Relaxed structures: Fm-3m CdF2(111) on P3121 AlPO4(0001)

7 cells of CdF2(111) on 4 of AlPO4(0001), with [2-31] along [11-20]; the film is strained by −2.8% and −2.8% in the plane and +4.0% along its normal. The learned potential PET-MAD placed the film on the substrate, for up to three pairs of terminations. DFT then relaxed up to 6 Å on each side of the interface, with the rest of the substrate held and the rest of the film rigid, and the same atoms of each slab alone.

The interface (24 Al, 42 Cd, 84 F, 96 O and 24 P atoms), relaxed in r2SCAN+rVV10:
270
Lattice="-9.7838 0 0 4.8919 -8.473 0 0 0 53.76" pbc="T T F"
O -2.361 -8.274 6.644
O -4.807 -4.038 6.644
O 2.926 -8.211 6.902
O 0.48 -3.975 6.902
Al 4.187 -7.574 7.986
O -5.957 -5.863 8.027
O -1.262 -5.642 7.997
P -5.176 -4.503 7.968
Al 1.741 -3.338 7.986
O -8.403 -1.627 8.027
O -3.708 -1.406 7.997
P -7.622 -0.267 7.968
P -0.474 -4.415 8.057
P -2.92 -0.179 8.057
O -3.867 -7.634 8.596
O 1.276 -7.395 8.603
O -6.313 -3.398 8.596
O -1.17 -3.158 8.603
O -4.122 -4.649 9.091
O 0.852 -4.548 9.135
O -6.567 -0.412 9.091
O -1.594 -0.312 9.135
Al -3.585 -6.176 9.778
Al 1.243 -6.166 9.822
Al -6.031 -1.939 9.778
Al -1.204 -1.93 9.822
O -2.103 -5.99 10.611
O 2.772 -5.958 10.619
O -4.549 -1.753 10.611
O 0.326 -1.721 10.619
O -4.697 -6.685 11.051
O 0.216 -6.67 11.123
O -7.143 -2.449 11.051
O -2.23 -2.434 11.123
P -1.178 -6.508 11.703
P 3.709 -6.5 11.691
P -3.624 -2.271 11.703
P 1.263 -2.264 11.691
O -1.656 -7.855 12.225
O 3.236 -7.855 12.225
O -4.102 -3.619 12.225
O 0.79 -3.619 12.225
O -6.046 -5.511 12.859
O -1.154 -5.511 12.859
O -8.492 -1.275 12.859
O -3.6 -1.275 12.859
Al -5.081 -4.237 13.528
Al -0.189 -4.237 13.528
Al -7.526 0 13.528
Al -2.635 0 13.528
O -3.6 -7.198 14.197
O 1.292 -7.198 14.197
O -6.046 -2.962 14.197
O -1.154 -2.962 14.197
O -4.102 -4.854 14.831
O 0.79 -4.854 14.831
O -6.548 -0.618 14.831
O -1.656 -0.618 14.831
P -3.573 -6.189 15.342
P 1.319 -6.189 15.342
P -6.019 -1.952 15.342
P -1.127 -1.952 15.342
O -2.153 -5.979 15.853
O 2.739 -5.979 15.853
O -4.599 -1.743 15.853
O 0.293 -1.743 15.853
O -4.434 -6.717 16.487
O 0.458 -6.717 16.487
O -6.88 -2.48 16.487
O -1.988 -2.48 16.487
Al -1.129 -6.518 17.156
Al 3.763 -6.518 17.156
Al -3.575 -2.282 17.156
Al 1.317 -2.282 17.156
O -1.75 -7.992 17.825
O 3.142 -7.992 17.825
O -4.196 -3.755 17.825
O 0.696 -3.755 17.825
O -5.975 -5.362 18.458
O -1.083 -5.362 18.458
O -8.421 -1.125 18.458
O -3.529 -1.125 18.458
P -5.083 -4.237 18.97
P -0.191 -4.237 18.97
P -7.529 0 18.97
P -2.638 0 18.97
O -3.529 -7.348 19.481
O 1.363 -7.348 19.481
O -5.975 -3.111 19.481
O -1.083 -3.111 19.481
O -4.196 -4.718 20.114
O 0.696 -4.718 20.114
O -6.642 -0.481 20.114
O -1.75 -0.481 20.114
Al -3.575 -6.191 20.783
Al 1.317 -6.191 20.783
Al -6.021 -1.955 20.783
Al -1.129 -1.955 20.783
O -1.988 -5.993 21.453
O 2.904 -5.993 21.453
O -4.434 -1.756 21.453
O 0.458 -1.756 21.453
O -4.599 -6.73 22.086
O 0.293 -6.73 22.086
O -7.045 -2.494 22.086
O -2.153 -2.494 22.086
P -6.013 -6.491 22.616
P -1.12 -6.478 22.614
P 1.319 -2.286 22.597
P -3.56 -2.21 22.621
O 0.828 -3.641 23.085
O -1.688 -7.777 23.187
O 3.259 -7.798 23.214
O -4.117 -3.487 23.253
O -6.033 -5.449 23.725
O -1.097 -5.428 23.721
O -8.524 -1.264 23.734
O -3.549 -1.106 23.668
Al -2.715 -8.446 24.427
Al 2.314 -8.442 24.535
Al -0.042 -4.255 24.456
Al -5.169 -4.157 24.476
O -6.482 -3.129 25.072
O -3.78 -7.26 25.172
O -0.873 -2.91 25.158
O 1.374 -7.259 25.413
O 0.964 -4.856 25.74
O -6.579 -0.665 25.665
O -4.16 -4.848 25.768
O -1.678 -0.694 25.848
O -4.516 -2.082 25.973
P -6.083 -2.047 26.089
P -3.517 -6.165 26.215
O -1.967 -5.966 26.282
P 1.525 -6.103 26.416
P -0.994 -1.972 26.352
O 2.91 -5.916 26.963
O 0.261 -1.666 27.125
O -1.98 -2.681 27.36
Al -3.683 -2.445 27.423
O -6.451 -2.361 27.512
O -3.909 -6.554 27.635
O 0.565 -6.413 27.639
Al -1.159 -6.561 27.674
F -4.01 -1.012 28.288
F -1.541 -8.073 28.356
F -4.174 -3.703 28.506
Cd -5.749 -6.445 28.755
F -1.521 -5.569 29.05
F 1.252 -3.665 29.073
Cd 0.044 -1.879 29.301
Cd -6.419 -2.937 29.549
F -4.828 -8.211 29.802
F 2.251 -7.205 29.872
Cd 0.846 -5.512 30.071
F -2.008 -1.87 30.123
Cd -2.693 -7.706 30.195
F -6.489 -4.946 30.279
Cd -2.768 -3.962 30.271
Cd -3.736 -0.49 30.339
F -7.689 -1.418 30.549
F -0.375 -7.393 30.813
F -3.665 -5.88 30.834
F -4.582 -2.494 30.85
F -0.653 -3.972 30.946
F -2.343 -7.813 32.436
F 0.812 -5.496 32.35
F -0.131 -1.644 32.403
F -5.753 -6.653 32.521
F -2.937 -4.041 32.519
F -6.502 -3.008 32.511
F -3.563 -0.487 32.524
Cd -3.671 -6.152 33.24
Cd -0.784 -3.698 33.214
Cd -7.855 -1.385 33.24
Cd -0.153 -7.352 33.276
Cd 2.737 -5.013 33.32
Cd -4.394 -2.525 33.3
Cd -1.467 -0.121 33.376
F -1.508 -5.733 34
F -4.99 -4.557 34.135
F 1.229 -3.396 34.106
F -2.228 -2.127 34.121
F -5.746 -0.889 34.06
F -4.268 -8.193 34.159
F 1.939 -7.005 34.171
F -0.13 -7.382 35.675
F -3.624 -6.172 35.675
F 2.666 -4.962 35.675
F -0.828 -3.751 35.675
F -4.323 -2.541 35.675
F -7.817 -1.33 35.675
F -1.527 -0.12 35.675
Cd -4.324 -8.19 36.502
Cd 1.966 -6.98 36.502
Cd -1.528 -5.769 36.502
Cd -5.022 -4.559 36.502
Cd 1.267 -3.348 36.502
Cd -2.227 -2.138 36.502
Cd -5.721 -0.927 36.502
F -2.228 -7.786 37.328
F -5.722 -6.575 37.328
F 0.568 -5.365 37.328
F -2.927 -4.154 37.328
F -6.421 -2.944 37.328
F -0.131 -1.734 37.328
F -3.626 -0.523 37.328
F -4.323 -8.189 38.905
F 1.967 -6.979 38.905
F -1.527 -5.768 38.905
F -5.021 -4.558 38.905
F 1.268 -3.348 38.905
F -2.226 -2.137 38.905
F -5.72 -0.927 38.905
Cd -2.227 -7.787 39.732
Cd -5.721 -6.576 39.732
Cd 0.568 -5.366 39.732
Cd -2.926 -4.155 39.732
Cd -6.42 -2.945 39.732
Cd -0.131 -1.734 39.732
Cd -3.625 -0.524 39.732
F -0.131 -7.382 40.558
F -3.626 -6.172 40.558
F 2.664 -4.962 40.558
F -0.83 -3.751 40.558
F -4.324 -2.541 40.558
F -7.819 -1.33 40.558
F -1.529 -0.12 40.558
F -2.226 -7.787 42.122
F -5.72 -6.577 42.122
F 0.57 -5.366 42.122
F -2.925 -4.156 42.122
F -6.419 -2.945 42.122
F -0.129 -1.735 42.122
F -3.623 -0.524 42.122
Cd -0.129 -7.385 42.95
Cd -3.624 -6.175 42.95
Cd 2.666 -4.964 42.95
Cd -0.828 -3.754 42.95
Cd -4.322 -2.543 42.95
Cd -7.817 -1.333 42.95
Cd -1.527 -0.122 42.95
F -4.32 -8.189 43.763
F 1.97 -6.979 43.763
F -1.525 -5.768 43.763
F -5.019 -4.558 43.763
F 1.271 -3.348 43.763
F -2.224 -2.137 43.763
F -5.718 -0.927 43.763
F -0.13 -7.381 45.319
F -3.625 -6.171 45.319
F 2.665 -4.96 45.319
F -0.829 -3.75 45.319
F -4.324 -2.539 45.319
F -7.818 -1.329 45.319
F -1.528 -0.119 45.319
Cd -4.325 -8.189 46.168
Cd 1.964 -6.978 46.168
Cd -1.53 -5.768 46.168
Cd -5.024 -4.557 46.168
Cd 1.265 -3.347 46.168
Cd -2.229 -2.136 46.168
Cd -5.723 -0.926 46.168
F -2.23 -7.786 47.01
F -5.725 -6.576 47.01
F 0.565 -5.365 47.01
F -2.929 -4.155 47.01
F -6.423 -2.944 47.01
F -0.134 -1.734 47.01
F -3.628 -0.523 47.01

The strained slab of Fm-3m CdF2(111) alone (42 Cd and 84 F atoms), relaxed in r2SCAN+rVV10:
126
Lattice="-9.7838 0 0 4.8919 -8.473 0 0 0 32" pbc="T T F"
F -4.333 -8.189 7.112
F 1.957 -6.978 7.112
F -1.538 -5.768 7.112
F -5.032 -4.558 7.111
F 1.258 -3.347 7.111
F -2.237 -2.137 7.112
F -5.73 -0.926 7.111
Cd -2.236 -7.786 7.958
Cd -5.73 -6.575 7.957
Cd 0.559 -5.364 7.957
Cd -2.935 -4.154 7.958
Cd -6.429 -2.944 7.957
Cd -0.14 -1.733 7.957
Cd -3.634 -0.523 7.957
F -0.14 -7.382 8.783
F -3.634 -6.172 8.783
F 2.655 -4.961 8.783
F -0.839 -3.751 8.783
F -4.333 -2.54 8.783
F -7.827 -1.33 8.783
F -1.538 -0.119 8.783
F -2.237 -7.785 10.345
F -5.732 -6.575 10.345
F 0.558 -5.365 10.345
F -2.936 -4.154 10.345
F -6.43 -2.944 10.344
F -0.141 -1.733 10.345
F -3.635 -0.523 10.345
Cd -0.141 -7.382 11.174
Cd -3.635 -6.172 11.174
Cd 2.655 -4.961 11.174
Cd -0.84 -3.751 11.174
Cd -4.334 -2.541 11.174
Cd -7.828 -1.33 11.173
Cd -1.538 -0.12 11.173
F -4.334 -8.189 11.998
F 1.955 -6.979 11.998
F -1.539 -5.768 11.998
F -5.033 -4.558 11.998
F 1.257 -3.347 11.998
F -2.237 -2.137 11.998
F -5.732 -0.927 11.998
F -0.141 -7.383 13.559
F -3.636 -6.172 13.559
F 2.654 -4.962 13.559
F -0.84 -3.752 13.559
F -4.334 -2.541 13.559
F -7.829 -1.331 13.559
F -1.539 -0.12 13.559
Cd -4.335 -8.19 14.385
Cd 1.954 -6.98 14.385
Cd -1.54 -5.769 14.385
Cd -5.034 -4.559 14.385
Cd 1.255 -3.349 14.385
Cd -2.239 -2.138 14.385
Cd -5.733 -0.928 14.385
F -2.24 -7.786 15.212
F -5.734 -6.576 15.212
F 0.556 -5.365 15.212
F -2.939 -4.155 15.212
F -6.433 -2.945 15.212
F -0.143 -1.734 15.212
F -3.637 -0.524 15.212
F -4.334 -8.19 16.789
F 1.955 -6.979 16.789
F -1.539 -5.769 16.789
F -5.033 -4.558 16.789
F 1.256 -3.348 16.789
F -2.238 -2.138 16.789
F -5.732 -0.927 16.789
Cd -2.239 -7.787 17.615
Cd -5.733 -6.577 17.615
Cd 0.557 -5.366 17.615
Cd -2.938 -4.156 17.615
Cd -6.432 -2.945 17.615
Cd -0.142 -1.735 17.615
Cd -3.636 -0.524 17.615
F -0.143 -7.383 18.442
F -3.637 -6.172 18.442
F 2.652 -4.962 18.442
F -0.842 -3.751 18.442
F -4.336 -2.541 18.442
F -7.83 -1.331 18.442
F -1.541 -0.12 18.442
F -2.238 -7.787 20.005
F -5.732 -6.577 20.005
F 0.558 -5.366 20.005
F -2.936 -4.156 20.005
F -6.431 -2.946 20.005
F -0.141 -1.735 20.005
F -3.635 -0.525 20.005
Cd -0.141 -7.385 20.834
Cd -3.636 -6.175 20.834
Cd 2.654 -4.965 20.834
Cd -0.84 -3.754 20.834
Cd -4.334 -2.544 20.834
Cd -7.829 -1.333 20.834
Cd -1.539 -0.123 20.834
F -4.332 -8.19 21.647
F 1.958 -6.979 21.647
F -1.536 -5.769 21.647
F -5.031 -4.559 21.647
F 1.259 -3.348 21.647
F -2.235 -2.138 21.647
F -5.73 -0.927 21.647
F -0.142 -7.382 23.203
F -3.636 -6.171 23.203
F 2.653 -4.961 23.203
F -0.841 -3.75 23.203
F -4.335 -2.54 23.203
F -7.83 -1.329 23.203
F -1.54 -0.119 23.203
Cd -4.337 -8.189 24.052
Cd 1.952 -6.979 24.052
Cd -1.542 -5.768 24.052
Cd -5.036 -4.558 24.052
Cd 1.254 -3.347 24.052
Cd -2.241 -2.137 24.052
Cd -5.735 -0.926 24.052
F -2.242 -7.787 24.894
F -5.737 -6.576 24.894
F 0.553 -5.366 24.894
F -2.941 -4.155 24.894
F -6.435 -2.945 24.894
F -0.146 -1.734 24.894
F -3.64 -0.524 24.894
